Relaxed structures: Fm-3m NaCl(100) on P21/c Pb2O3(10-1)

6 cells of NaCl(100) on 2 of Pb2O3(10-1), with [001] along [010]; the film is strained by +2.0% and +1.9% in the plane and −0.6% along its normal. The learned potential PET-MAD placed the film on the substrate, for up to three pairs of terminations. DFT then relaxed up to 6 Å on each side of the interface, with the rest of the substrate held and the rest of the film rigid, and the same atoms of each slab alone.

The interface (42 Cl, 42 Na, 84 O and 56 Pb atoms), relaxed in r2SCAN+rVV10:
224
Lattice="5.6587 0 0 0 16.9805 0 0 0 53.76" pbc="T T F"
O 2.231 5.737 6.769
O 2.231 14.227 6.769
O 4.984 4.028 6.994
O 4.984 12.518 6.994
O 2.038 2.291 7.318
O 2.038 10.781 7.318
Pb 4.127 1.865 7.714
Pb 4.127 10.355 7.714
Pb 4.07 5.79 7.786
Pb 4.07 14.28 7.786
Pb 1.277 4.136 7.889
Pb 1.31 7.993 7.866
Pb 1.277 12.626 7.889
Pb 1.31 16.484 7.866
O 3.527 7.78 8.39
O 3.527 16.27 8.39
O 0.301 6.036 8.783
O 0.301 14.527 8.783
O 3.042 4.652 9.285
O 3.042 13.142 9.285
O 0.344 3.166 9.679
O 0.344 11.657 9.679
O 3.415 1.76 10.035
O 3.415 10.251 10.035
O 0.763 0.101 10.156
O 0.763 8.591 10.156
Pb 4.247 8.078 10.74
Pb 4.247 16.568 10.74
Pb 4.229 3.64 10.845
Pb 4.229 12.13 10.845
Pb 1.449 1.859 11.106
Pb 1.449 10.35 11.106
Pb 1.471 5.864 11.191
Pb 1.471 14.355 11.191
O 4.933 5.425 11.696
O 4.933 13.915 11.696
O 2.313 3.706 11.883
O 2.313 12.196 11.883
O 5.278 2.354 12.302
O 5.278 10.844 12.302
O 2.448 0.835 12.851
O 2.448 9.325 12.851
O 5.142 7.973 13.27
O 5.142 16.463 13.27
O 2.111 6.283 13.517
O 2.111 14.773 13.517
Pb 4.269 1.357 14
Pb 4.3 5.807 13.973
Pb 4.269 9.847 14
Pb 4.3 14.297 13.973
Pb 1.359 3.631 14.386
Pb 1.39 8.081 14.359
Pb 1.359 12.121 14.386
Pb 1.39 16.571 14.359
O 3.547 3.155 14.842
O 3.547 11.646 14.842
O 0.516 1.465 15.089
O 0.516 9.955 15.089
O 3.211 0.113 15.508
O 3.211 8.603 15.508
O 0.381 7.084 16.058
O 0.381 15.574 16.058
O 3.346 5.732 16.476
O 3.346 14.222 16.476
O 0.718 4.042 16.723
O 0.718 12.532 16.723
Pb 4.188 3.566 17.179
Pb 4.219 7.606 17.206
Pb 4.188 12.056 17.179
Pb 4.219 16.096 17.206
Pb 1.47 1.39 17.593
Pb 1.439 5.84 17.565
Pb 1.47 9.88 17.593
Pb 1.439 14.33 17.565
O 4.94 0.914 18.048
O 4.94 9.405 18.048
O 2.313 7.714 18.296
O 2.313 16.204 18.296
O 5.278 6.362 18.714
O 5.278 14.852 18.714
O 2.448 4.843 19.264
O 2.448 13.333 19.264
O 5.142 3.491 19.682
O 5.142 11.981 19.682
O 2.111 1.801 19.93
O 2.111 10.291 19.93
Pb 4.3 1.325 20.385
Pb 4.269 5.365 20.412
Pb 4.3 9.815 20.385
Pb 4.269 13.855 20.412
Pb 1.39 3.599 20.772
Pb 1.359 7.639 20.799
Pb 1.39 12.089 20.772
Pb 1.359 16.129 20.799
O 3.547 7.163 21.255
O 3.547 15.654 21.255
O 0.516 5.473 21.502
O 0.516 13.963 21.502
O 3.211 4.121 21.92
O 3.211 12.611 21.92
O 0.381 2.602 22.47
O 0.381 11.092 22.47
O 3.346 1.25 22.888
O 3.346 9.74 22.888
O 0.706 8.007 23.079
O 0.707 16.56 23.068
Pb 4.181 7.58 23.57
Pb 4.21 11.598 23.644
Pb 4.192 16.095 23.577
Pb 4.217 3.109 23.678
Pb 1.429 9.8 23.898
Pb 1.446 13.909 23.898
Pb 1.433 1.34 23.971
Pb 1.42 5.369 24.165
O 4.945 13.37 24.5
O 4.901 4.869 24.649
O 2.212 11.723 24.619
O 2.291 3.204 24.769
O 5.304 10.285 25.024
O 5.305 1.812 25.158
O 2.545 8.847 25.519
O 2.546 0.345 25.595
O 5.392 15.919 25.921
O 5.288 7.495 26.114
O 2.182 14.107 26.199
O 2.102 5.838 26.5
Pb 4.347 9.456 26.822
Pb 4.386 13.851 26.787
Pb 4.386 0.692 26.9
Pb 1.522 11.782 26.885
Pb 4.293 5.547 26.958
Pb 1.57 15.983 27.021
Pb 1.526 7.814 27.108
O 3.641 11.383 27.119
Pb 1.502 2.88 27.247
O 3.587 2.418 27.751
O 0.62 9.634 27.776
O 0.662 0.735 27.932
O 3.461 15.968 27.918
O 3.367 8.046 28.116
Cl 0.827 14.488 29.506
Na 3.759 2.807 30.148
Na 3.611 14.588 30.145
Na 0.653 10.815 30.158
Na 0.822 0.242 30.297
Cl 0.911 2.963 30.292
Cl 3.65 5.531 30.292
Cl 3.505 11.278 30.315
Na 3.559 8.369 30.368
Cl 0.74 8.147 30.466
Cl 3.685 0.22 30.638
Na 0.83 5.557 30.6
Cl 0.753 11.319 33.019
Na 3.584 11.316 33.045
Cl 3.625 14.155 32.998
Na 0.842 2.788 33.142
Cl 3.67 2.865 33.14
Na 3.644 5.625 33.136
Cl 3.609 8.458 33.136
Na 0.796 14.133 33.126
Cl 0.825 16.932 33.124
Na 3.651 0.04 33.228
Cl 0.814 5.61 33.227
Na 0.782 8.454 33.179
Cl 0.801 2.814 35.902
Na 3.63 2.814 35.902
Na 0.801 5.644 35.902
Cl 3.63 5.644 35.902
Cl 0.801 8.474 35.902
Na 3.63 8.474 35.902
Na 0.801 11.304 35.902
Cl 3.63 11.304 35.902
Cl 0.801 14.134 35.902
Na 3.63 14.134 35.902
Na 0.801 16.964 35.902
Cl 3.63 16.964 35.902
Na 0.801 2.814 38.662
Cl 3.63 2.814 38.662
Cl 0.801 5.644 38.662
Na 3.63 5.644 38.662
Na 0.801 8.474 38.662
Cl 3.63 8.474 38.662
Cl 0.801 11.304 38.662
Na 3.63 11.304 38.662
Na 0.801 14.134 38.662
Cl 3.63 14.134 38.662
Cl 0.801 16.964 38.662
Na 3.63 16.964 38.662
Cl 0.801 2.814 41.422
Na 3.63 2.814 41.422
Na 0.801 5.644 41.422
Cl 3.63 5.644 41.422
Cl 0.801 8.474 41.422
Na 3.63 8.474 41.422
Na 0.801 11.304 41.422
Cl 3.63 11.304 41.422
Cl 0.801 14.134 41.422
Na 3.63 14.134 41.422
Na 0.801 16.964 41.422
Cl 3.63 16.964 41.422
Na 0.814 2.821 44.202
Cl 3.632 2.814 44.171
Cl 0.803 5.644 44.171
Na 3.644 5.651 44.202
Na 0.814 8.481 44.202
Cl 3.632 8.474 44.171
Cl 0.803 11.304 44.171
Na 3.644 11.311 44.202
Na 0.814 14.142 44.202
Cl 3.632 14.134 44.171
Cl 0.803 16.964 44.171
Na 3.644 16.972 44.202
Na 3.635 2.816 46.892
Na 0.806 5.646 46.892
Na 3.635 8.476 46.892
Na 0.806 11.306 46.892
Na 3.635 14.136 46.892
Na 0.806 16.966 46.892
Cl 0.805 2.814 46.993
Cl 3.635 5.644 46.993
Cl 0.805 8.474 46.993
Cl 3.635 11.304 46.993
Cl 0.805 14.134 46.993
Cl 3.635 16.964 46.993

The strained slab of Fm-3m NaCl(100) alone (42 Cl and 42 Na atoms), relaxed in r2SCAN+rVV10:
84
Lattice="5.6587 0 0 0 16.9805 0 0 0 30.24" pbc="T T F"
Cl 0.802 2.817 6.797
Cl 3.632 5.648 6.796
Cl 0.803 8.48 6.792
Cl 3.632 11.31 6.797
Cl 0.803 14.13 6.787
Cl 3.632 16.965 6.793
Na 3.635 2.82 6.897
Na 0.803 5.652 6.898
Na 3.635 8.483 6.897
Na 0.8 11.308 6.897
Na 3.632 14.135 6.893
Na 0.802 16.971 6.897
Na 0.802 2.817 9.578
Cl 3.629 2.815 9.613
Cl 0.8 5.647 9.613
Na 3.631 5.646 9.576
Na 0.801 8.478 9.581
Cl 3.63 8.477 9.613
Cl 0.8 11.306 9.614
Na 3.631 11.311 9.577
Na 0.802 14.133 9.573
Cl 3.63 14.136 9.612
Cl 0.8 16.967 9.612
Na 3.633 16.969 9.579
Cl 0.797 2.817 12.362
Na 3.627 2.817 12.362
Na 0.797 5.647 12.362
Cl 3.627 5.647 12.362
Cl 0.797 8.477 12.362
Na 3.627 8.477 12.362
Na 0.797 11.307 12.362
Cl 3.627 11.307 12.362
Cl 0.797 14.137 12.362
Na 3.627 14.137 12.362
Na 0.797 16.967 12.362
Cl 3.627 16.967 12.362
Na 0.797 2.817 15.122
Cl 3.627 2.817 15.122
Cl 0.797 5.647 15.122
Na 3.627 5.647 15.122
Na 0.797 8.477 15.122
Cl 3.627 8.477 15.122
Cl 0.797 11.307 15.122
Na 3.627 11.307 15.122
Na 0.797 14.137 15.122
Cl 3.627 14.137 15.122
Cl 0.797 16.967 15.122
Na 3.627 16.967 15.122
Cl 0.797 2.817 17.882
Na 3.627 2.817 17.882
Na 0.797 5.647 17.882
Cl 3.627 5.647 17.882
Cl 0.797 8.477 17.882
Na 3.627 8.477 17.882
Na 0.797 11.307 17.882
Cl 3.627 11.307 17.882
Cl 0.797 14.137 17.882
Na 3.627 14.137 17.882
Na 0.797 16.967 17.882
Cl 3.627 16.967 17.882
Cl 3.629 2.816 20.631
Cl 0.799 5.646 20.631
Cl 3.629 8.476 20.631
Cl 0.799 11.306 20.631
Cl 3.629 14.137 20.631
Cl 0.799 16.967 20.631
Na 0.811 2.824 20.662
Na 3.64 5.654 20.662
Na 0.811 8.484 20.662
Na 3.64 11.314 20.662
Na 0.811 14.144 20.662
Na 3.64 16.974 20.662
Na 3.632 2.818 23.352
Na 0.803 5.649 23.352
Na 3.632 8.479 23.352
Na 0.803 11.309 23.352
Na 3.632 14.139 23.352
Na 0.803 16.969 23.352
Cl 0.802 2.816 23.453
Cl 3.631 5.646 23.453
Cl 0.802 8.476 23.453
Cl 3.631 11.306 23.453
Cl 0.802 14.136 23.453
Cl 3.631 16.967 23.453
